Relaxed structures: Fm-3m BaF2(111) on P-3m1 MgAl2C2(0001)

4 cells of BaF2(111) on 7 of MgAl2C2(0001), with [1-10] along [5-4-10]; the film is strained by +2.3% and +2.3% in the plane and −1.8% along its normal. The learned potential PET-MAD placed the film on the substrate, for up to three pairs of terminations. DFT then relaxed up to 6 Å on each side of the interface, with the rest of the substrate held and the rest of the film rigid, and the same atoms of each slab alone.

The interface (56 Al, 24 Ba, 56 C, 48 F and 28 Mg atoms), relaxed in r2SCAN+rVV10:
212
Lattice="-1.6831 8.7457 0 -6.7324 -5.8304 0 0 0 56" pbc="T T F"
Al -6.733 -1.94 6.628
Al -3.367 -1.94 6.628
Al -5.05 0.975 6.628
Al -1.684 0.975 6.628
Al -6.733 3.891 6.628
Al -3.367 3.891 6.628
Al -1.684 6.806 6.628
C -6.733 -3.885 7.06
C -5.05 -0.969 7.06
C -1.683 -0.969 7.06
C -6.733 1.946 7.06
C -3.367 1.946 7.06
C -5.05 4.861 7.06
C -1.683 4.861 7.06
Mg -6.732 -5.827 8.645
Mg -5.048 -2.911 8.645
Mg -6.732 0.004 8.645
Mg -3.365 0.004 8.645
Mg -5.048 2.919 8.645
Mg -1.682 2.919 8.645
Mg -3.365 5.834 8.645
C -6.732 -1.942 10.201
C -3.366 -1.942 10.201
C -5.049 0.973 10.201
C -1.682 0.973 10.201
C -6.732 3.888 10.201
C -3.365 3.888 10.201
C -1.682 6.803 10.201
Al -6.733 -3.886 10.662
Al -5.05 -0.971 10.662
Al -1.684 -0.971 10.662
Al -6.733 1.945 10.662
Al -3.367 1.945 10.662
Al -5.05 4.86 10.662
Al -1.684 4.86 10.662
Al -6.732 -1.943 12.394
Al -3.366 -1.944 12.394
Al -5.049 0.972 12.394
Al -1.683 0.972 12.394
Al -6.732 3.887 12.394
Al -3.366 3.887 12.394
Al -1.683 6.802 12.394
C -6.732 -3.887 12.859
C -5.049 -0.972 12.859
C -1.683 -0.972 12.859
C -6.732 1.944 12.859
C -3.366 1.944 12.859
C -5.049 4.859 12.859
C -1.683 4.859 12.859
Mg -5.049 -2.915 14.412
Mg -6.732 0 14.412
Mg -3.366 0 14.412
Mg 0 0 14.412
Mg -5.049 2.915 14.412
Mg -1.683 2.915 14.412
Mg -3.366 5.831 14.412
C -6.732 -1.943 15.966
C -3.366 -1.944 15.966
C -5.049 0.972 15.966
C -1.683 0.972 15.966
C -6.732 3.887 15.966
C -3.366 3.887 15.966
C -1.683 6.802 15.966
Al -6.732 -3.887 16.43
Al -5.049 -0.972 16.43
Al -1.683 -0.972 16.43
Al -6.732 1.944 16.43
Al -3.366 1.944 16.43
Al -5.049 4.859 16.43
Al -1.683 4.859 16.43
Al -6.732 -1.943 18.154
Al -3.366 -1.944 18.154
Al -5.049 0.972 18.154
Al -1.683 0.972 18.154
Al -6.732 3.887 18.154
Al -3.366 3.887 18.154
Al -1.683 6.802 18.154
C -6.732 -3.887 18.619
C -5.049 -0.972 18.619
C -1.683 -0.972 18.619
C -6.732 1.944 18.619
C -3.366 1.944 18.619
C -5.049 4.859 18.619
C -1.683 4.859 18.619
Mg -5.049 -2.915 20.172
Mg -6.732 0 20.172
Mg -3.366 0 20.172
Mg 0 0 20.172
Mg -5.049 2.915 20.172
Mg -1.683 2.915 20.172
Mg -3.366 5.831 20.172
C -6.732 -1.943 21.726
C -3.366 -1.944 21.726
C -5.049 0.972 21.726
C -1.683 0.972 21.726
C -6.732 3.887 21.726
C -3.366 3.887 21.726
C -1.683 6.802 21.726
Al -6.732 -3.887 22.19
Al -5.049 -0.972 22.19
Al -1.683 -0.972 22.19
Al -6.732 1.944 22.19
Al -3.366 1.944 22.19
Al -5.049 4.859 22.19
Al -1.683 4.859 22.19
Al -3.365 -1.959 23.939
Al -6.732 -1.943 23.912
Al -5.062 0.96 23.915
Al -1.697 0.979 23.939
Al -6.736 3.904 23.915
Al -3.35 3.882 23.915
Al -1.67 6.811 23.939
C -6.737 -3.879 24.399
C -5.054 -0.979 24.399
C -1.683 -0.972 24.371
C -3.384 1.942 24.375
C -6.724 1.96 24.375
C -5.039 4.843 24.375
C -1.674 4.859 24.399
Mg -5.049 2.915 25.822
Mg -3.406 -0.038 25.939
Mg -0.012 0.053 25.938
Mg -3.313 5.814 25.938
Mg -5.138 -2.882 26.014
Mg -6.717 -0.094 26.014
Mg -1.609 2.975 26.014
C -3.339 -1.977 27.456
C -5.036 0.939 27.544
C -1.725 0.965 27.455
C -6.766 3.892 27.542
C -3.344 3.914 27.542
C -1.667 6.842 27.456
C -6.732 -1.944 27.701
Al -1.683 -0.972 27.844
Al -6.701 1.945 27.808
Al -3.382 1.969 27.808
Al -5.063 4.831 27.808
Al -6.799 -3.928 28.129
Al -4.981 -1.011 28.129
Al -1.684 4.937 28.129
F -4.596 -1.095 29.968
F -0.329 1.609 29.966
F -1.805 5.311 29.967
Ba -3.426 1.002 31.074
Ba -7.516 2.461 31.074
F -5.05 2.913 31.12
Ba -4.207 5.274 31.074
Ba -6.733 -1.946 31.162
F -1.683 -0.974 31.838
F -5.043 -3.774 31.976
F -5.994 0.431 31.975
F -2.428 3.336 31.975
F -3.367 0.933 33.703
F -7.605 2.444 33.703
F -4.177 5.36 33.703
F -6.733 -1.946 33.82
Ba -5.038 -3.888 34.587
Ba -1.683 -0.974 34.566
Ba -5.899 0.492 34.587
Ba -2.529 3.387 34.587
F -4.208 -1.461 35.428
F -0.842 1.454 35.428
F -5.05 2.912 35.428
F -1.683 5.827 35.428
F -5.05 -3.888 37.228
F -1.684 -0.973 37.228
F -5.891 0.484 37.228
F -2.525 3.4 37.228
Ba -4.208 -1.46 38.073
Ba -0.842 1.455 38.073
Ba -5.049 2.913 38.073
Ba -1.683 5.828 38.073
F -6.733 -1.947 38.917
F -3.367 0.969 38.917
F -7.574 2.426 38.917
F -4.208 5.342 38.917
F -4.208 -1.459 40.717
F -0.842 1.456 40.717
F -5.05 2.914 40.717
F -1.684 5.829 40.717
Ba -6.732 -1.946 41.562
Ba -3.366 0.97 41.562
Ba -7.574 2.427 41.562
Ba -4.208 5.342 41.562
F -5.05 -3.89 42.407
F -1.683 -0.975 42.407
F -5.891 0.483 42.407
F -2.525 3.398 42.407
F -6.733 -1.945 44.206
F -3.367 0.97 44.206
F -7.574 2.428 44.206
F -4.208 5.343 44.206
Ba -5.055 -3.889 45.063
Ba -1.688 -0.974 45.063
Ba -5.896 0.483 45.063
Ba -2.53 3.399 45.063
F -4.207 -1.458 45.926
F -0.841 1.457 45.926
F -5.048 2.915 45.926
F -1.682 5.83 45.926
F -5.05 -3.891 47.687
F -1.683 -0.976 47.687
F -5.891 0.482 47.687
F -2.525 3.397 47.687
Ba -4.209 -1.464 48.542
Ba -0.842 1.451 48.542
Ba -5.05 2.909 48.542
Ba -1.684 5.824 48.542
F -6.73 -1.946 49.295
F -3.364 0.969 49.295
F -7.572 2.427 49.295
F -4.206 5.342 49.295

The strained slab of Fm-3m BaF2(111) alone (24 Ba and 48 F atoms), relaxed in r2SCAN+rVV10:
72
Lattice="-1.6831 8.7457 0 -6.7324 -5.8304 0 0 0 32" pbc="T T F"
F -4.206 -1.462 6.522
F -0.841 1.447 6.524
F -5.05 2.907 6.525
F -1.684 5.824 6.523
Ba -6.735 -1.951 7.277
Ba -3.367 0.963 7.275
Ba -7.577 2.421 7.275
Ba -4.21 5.339 7.275
F -5.05 -3.894 8.131
F -1.683 -0.98 8.131
F -5.889 0.475 8.131
F -2.523 3.395 8.13
F -6.733 -1.948 9.892
F -3.367 0.968 9.89
F -7.574 2.426 9.89
F -4.208 5.34 9.89
Ba -5.051 -3.891 10.754
Ba -1.685 -0.976 10.754
Ba -5.893 0.481 10.754
Ba -2.527 3.397 10.754
F -4.207 -1.462 11.611
F -0.841 1.454 11.611
F -5.049 2.911 11.611
F -1.683 5.827 11.611
F -5.049 -3.889 13.41
F -1.683 -0.974 13.41
F -5.891 0.484 13.41
F -2.524 3.399 13.41
Ba -4.207 -1.461 14.255
Ba -0.841 1.455 14.255
Ba -5.048 2.912 14.255
Ba -1.682 5.827 14.255
F -6.732 -1.947 15.1
F -3.366 0.968 15.1
F -7.574 2.425 15.1
F -4.207 5.341 15.1
F -4.208 -1.46 16.9
F -0.841 1.455 16.9
F -5.049 2.913 16.9
F -1.683 5.828 16.9
Ba -6.731 -1.947 17.745
Ba -3.365 0.969 17.745
Ba -7.573 2.426 17.745
Ba -4.207 5.342 17.745
F -5.049 -3.891 18.59
F -1.683 -0.976 18.59
F -5.89 0.482 18.59
F -2.524 3.397 18.59
F -6.732 -1.946 20.389
F -3.366 0.969 20.389
F -7.574 2.427 20.389
F -4.207 5.342 20.389
Ba -5.054 -3.89 21.246
Ba -1.688 -0.975 21.246
Ba -5.895 0.483 21.246
Ba -2.529 3.398 21.246
F -4.206 -1.459 22.109
F -0.84 1.456 22.109
F -5.048 2.914 22.109
F -1.681 5.829 22.109
F -5.049 -3.892 23.87
F -1.683 -0.977 23.87
F -5.89 0.481 23.87
F -2.524 3.396 23.87
Ba -4.208 -1.465 24.725
Ba -0.842 1.451 24.725
Ba -5.049 2.908 24.725
Ba -1.683 5.823 24.725
F -6.729 -1.947 25.478
F -3.363 0.969 25.478
F -7.571 2.426 25.478
F -4.205 5.341 25.478
